Relaxed structures: Pm-3m YZn(100) on Fm-3m Rh(100)

5 cells of YZn(100) on 9 of Rh(100), with [02-1] along [011]; the film is strained by +1.3% and +1.3% in the plane and −1.2% along its normal. The learned potential PET-MAD placed the film on the substrate, for up to three pairs of terminations. DFT then relaxed up to 6 Å on each side of the interface, with the rest of the substrate held and the rest of the film rigid, and the same atoms of each slab alone.

The interface (63 Rh, 20 Y and 20 Zn atoms), relaxed in r2SCAN+rVV10:
103
Lattice="8.0494 0 0 0 8.0494 0 0 0 40.32" pbc="T T F"
Rh 0.005 2.68 7.39
Rh 2.688 2.68 7.39
Rh 5.371 2.68 7.39
Rh 0.005 5.363 7.39
Rh 2.688 5.363 7.39
Rh 5.371 5.363 7.39
Rh 0.005 8.046 7.39
Rh 2.688 8.046 7.39
Rh 5.371 8.046 7.39
Rh 1.343 1.339 9.198
Rh 4.026 1.339 9.198
Rh 6.71 1.339 9.198
Rh 1.343 4.022 9.198
Rh 4.026 4.022 9.198
Rh 6.71 4.022 9.198
Rh 1.343 6.706 9.198
Rh 4.026 6.706 9.198
Rh 6.71 6.706 9.198
Rh 0.001 0 11.091
Rh 2.684 0 11.091
Rh 5.367 0 11.091
Rh 0.001 2.683 11.091
Rh 2.684 2.683 11.091
Rh 5.367 2.683 11.091
Rh 0.001 5.366 11.091
Rh 2.684 5.366 11.091
Rh 5.367 5.366 11.091
Rh 1.342 1.342 12.986
Rh 4.025 1.342 12.986
Rh 6.708 1.342 12.986
Rh 1.342 4.025 12.986
Rh 4.025 4.025 12.986
Rh 6.708 4.025 12.986
Rh 1.342 6.708 12.986
Rh 4.025 6.708 12.986
Rh 6.708 6.708 12.986
Rh 2.685 0.003 14.893
Rh 5.375 0.001 14.899
Rh 0.003 2.682 14.893
Rh 2.683 2.683 14.891
Rh 5.363 2.684 14.893
Rh 2.683 5.363 14.893
Rh 5.365 5.374 14.899
Rh 8.042 5.365 14.9
Rh 0.001 8.041 14.899
Rh 1.327 1.329 16.785
Rh 4.037 1.327 16.785
Rh 6.734 1.371 16.808
Rh 1.33 4.041 16.785
Rh 4.041 4.036 16.786
Rh 6.682 3.997 16.809
Rh 1.371 6.682 16.808
Rh 3.997 6.735 16.809
Rh 6.708 6.707 16.794
Rh 2.683 2.683 18.498
Rh 5.414 0.026 18.626
Rh 8.004 5.342 18.628
Rh 5.341 5.412 18.628
Rh 0.025 8.003 18.626
Rh 2.653 0.021 18.762
Rh 0.021 2.715 18.758
Rh 5.346 2.653 18.762
Rh 2.715 5.345 18.757
Y 7.31 1.103 20.843
Y 6.139 4.271 20.84
Y 1.111 6.128 20.84
Y 4.278 7.299 20.843
Y 2.703 2.695 20.947
Zn 1.896 0.337 22.765
Zn 5.053 1.884 22.767
Zn 0.345 3.491 22.768
Zn 3.502 5.045 22.77
Zn 6.722 6.715 22.803
Y 7.529 1.088 24.385
Y 2.699 2.689 24.448
Y 5.919 4.291 24.384
Y 1.097 5.91 24.383
Y 4.3 7.52 24.385
Zn 1.894 0.275 26.101
Zn 5.114 1.884 26.101
Zn 0.284 3.494 26.101
Zn 3.504 5.104 26.101
Zn 6.723 6.714 26.101
Y 7.528 1.079 27.857
Y 2.699 2.689 27.857
Y 5.918 4.299 27.857
Y 1.089 5.909 27.857
Y 4.309 7.519 27.857
Zn 1.897 0.276 29.593
Zn 5.117 1.886 29.593
Zn 0.287 3.496 29.593
Zn 3.507 5.106 29.593
Zn 6.727 6.715 29.593
Y 7.527 1.074 31.371
Y 2.698 2.684 31.371
Y 5.917 4.294 31.371
Y 1.088 5.904 31.371
Y 4.308 7.513 31.371
Zn 1.895 0.27 32.924
Zn 5.115 1.88 32.924
Zn 0.286 3.49 32.924
Zn 3.505 5.1 32.924
Zn 6.725 6.71 32.924

The strained slab of Pm-3m YZn(100) alone (20 Y and 20 Zn atoms), relaxed in r2SCAN+rVV10:
40
Lattice="8.0494 0 0 0 8.0494 0 0 0 25.6" pbc="T T F"
Y 7.536 1.086 6.881
Y 2.708 2.696 6.877
Y 5.929 4.306 6.881
Y 1.098 5.918 6.882
Y 4.318 7.524 6.881
Zn 1.903 0.284 8.435
Zn 5.12 1.891 8.434
Zn 0.296 3.501 8.435
Zn 3.513 5.108 8.435
Zn 6.732 6.721 8.436
Y 7.536 1.086 10.249
Y 2.707 2.696 10.249
Y 5.928 4.305 10.249
Y 1.098 5.917 10.249
Y 4.317 7.524 10.249
Zn 1.902 0.281 11.979
Zn 5.122 1.891 11.979
Zn 0.292 3.501 11.979
Zn 3.512 5.111 11.979
Zn 6.731 6.721 11.979
Y 7.536 1.086 13.735
Y 2.707 2.696 13.735
Y 5.926 4.306 13.735
Y 1.097 5.916 13.735
Y 4.317 7.526 13.735
Zn 1.905 0.282 15.471
Zn 5.125 1.892 15.471
Zn 0.295 3.502 15.471
Zn 3.515 5.112 15.471
Zn 6.735 6.722 15.471
Y 7.535 1.081 17.25
Y 2.705 2.69 17.25
Y 5.925 4.3 17.25
Y 1.096 5.91 17.25
Y 4.315 7.52 17.25
Zn 1.903 0.277 18.803
Zn 5.123 1.886 18.803
Zn 0.293 3.496 18.803
Zn 3.513 5.106 18.803
Zn 6.733 6.716 18.803

The interface (63 Rh, 20 Y and 20 Zn atoms), relaxed in r2SCAN+rVV10:
103
Lattice="8.0494 0 0 0 8.0494 0 0 0 38.4" pbc="T T F"
Rh 0.005 2.68 6.891
Rh 2.688 2.68 6.891
Rh 5.371 2.68 6.891
Rh 0.005 5.363 6.891
Rh 2.688 5.363 6.891
Rh 5.371 5.363 6.891
Rh 0.005 8.046 6.891
Rh 2.688 8.046 6.891
Rh 5.371 8.046 6.891
Rh 1.343 1.339 8.699
Rh 4.026 1.339 8.699
Rh 6.71 1.339 8.699
Rh 1.343 4.022 8.699
Rh 4.026 4.022 8.699
Rh 6.71 4.022 8.699
Rh 1.343 6.706 8.699
Rh 4.026 6.706 8.699
Rh 6.71 6.706 8.699
Rh 0.001 0 10.592
Rh 2.684 0 10.592
Rh 5.367 0 10.592
Rh 0.001 2.683 10.592
Rh 2.684 2.683 10.592
Rh 5.367 2.683 10.592
Rh 0.001 5.366 10.592
Rh 2.684 5.366 10.592
Rh 5.367 5.366 10.592
Rh 1.342 1.342 12.487
Rh 4.025 1.342 12.487
Rh 6.708 1.342 12.487
Rh 1.342 4.025 12.487
Rh 4.025 4.025 12.487
Rh 6.708 4.025 12.487
Rh 1.342 6.708 12.487
Rh 4.025 6.708 12.487
Rh 6.708 6.708 12.487
Rh 0.001 -0.001 14.4
Rh 2.692 -0.001 14.402
Rh 5.367 0.009 14.401
Rh 0 2.684 14.401
Rh 2.683 2.675 14.401
Rh 5.358 2.684 14.401
Rh 0 5.366 14.39
Rh 2.683 5.366 14.4
Rh 5.367 5.367 14.401
Rh 1.351 1.335 16.283
Rh 4.026 1.342 16.333
Rh 6.7 1.347 16.282
Rh 1.352 4.027 16.297
Rh 4.019 4.016 16.282
Rh 6.71 4.016 16.296
Rh 1.339 6.717 16.297
Rh 4.031 6.716 16.283
Rh 6.699 6.706 16.296
Rh 7.962 0.058 18.135
Rh 0.087 2.627 18.133
Rh 5.31 5.279 18.133
Rh 2.74 5.454 18.135
Rh 2.616 0.024 18.223
Rh 5.437 2.66 18.224
Rh 2.708 2.753 18.224
Rh -0.001 5.365 18.175
Rh 5.343 7.981 18.223
Zn 4.027 1.342 19.775
Zn 7.042 3.748 19.924
Zn 1.615 4.356 19.921
Zn 6.436 6.378 19.918
Zn 1.015 6.977 19.915
Y 6.543 0.968 20.768
Y 1.502 1.71 20.751
Y 4.396 3.865 20.753
Y 3.654 6.873 20.765
Y 0.001 5.372 21.886
Zn 4.021 1.347 22.669
Zn 7.172 2.865 22.899
Zn 2.508 4.486 22.897
Zn 5.545 6.249 22.901
Zn 0.885 7.876 22.9
Y 6.441 0.539 24.616
Y 1.611 2.149 24.616
Y 4.831 3.759 24.616
Y 0.002 5.369 24.616
Y 3.221 6.979 24.616
Zn 4.026 1.344 26.371
Zn 7.246 2.954 26.371
Zn 2.416 4.564 26.371
Zn 5.636 6.174 26.371
Zn 0.806 7.783 26.371
Y 6.442 0.538 28.11
Y 1.612 2.148 28.11
Y 4.832 3.758 28.11
Y 0.002 5.368 28.11
Y 3.222 6.978 28.11
Zn 4.027 1.342 29.933
Zn 7.247 2.952 29.933
Zn 2.417 4.562 29.933
Zn 5.637 6.172 29.933
Zn 0.807 7.782 29.933
Y 6.441 0.532 31.531
Y 1.611 2.142 31.531
Y 4.831 3.752 31.531
Y 0.002 5.362 31.531
Y 3.221 6.972 31.531

The strained slab of Pm-3m YZn(100) alone (20 Y and 20 Zn atoms), relaxed in r2SCAN+rVV10:
40
Lattice="8.0494 0 0 0 8.0494 0 0 0 25.6" pbc="T T F"
Zn 4.038 1.344 6.779
Zn 7.245 2.936 6.776
Zn 2.422 4.564 6.772
Zn 5.631 6.188 6.775
Zn 0.795 7.793 6.777
Y 6.441 0.538 8.402
Y 1.615 2.152 8.394
Y 4.834 3.763 8.393
Y 0.001 5.366 8.388
Y 3.216 6.98 8.393
Zn 4.026 1.346 10.171
Zn 7.249 2.958 10.17
Zn 2.417 4.567 10.169
Zn 5.637 6.174 10.17
Zn 0.81 7.784 10.17
Y 6.443 0.541 11.883
Y 1.613 2.151 11.883
Y 4.833 3.761 11.883
Y 0.003 5.371 11.883
Y 3.223 6.981 11.883
Zn 4.028 1.346 13.639
Zn 7.248 2.956 13.639
Zn 2.418 4.566 13.639
Zn 5.638 6.176 13.639
Zn 0.808 7.785 13.639
Y 6.444 0.54 15.377
Y 1.614 2.15 15.377
Y 4.834 3.76 15.377
Y 0.004 5.37 15.377
Y 3.224 6.98 15.377
Zn 4.029 1.344 17.2
Zn 7.248 2.954 17.2
Zn 2.419 4.564 17.2
Zn 5.639 6.174 17.2
Zn 0.809 7.784 17.2
Y 6.443 0.534 18.798
Y 1.613 2.144 18.798
Y 4.833 3.754 18.798
Y 0.004 5.364 18.798
Y 3.223 6.974 18.798
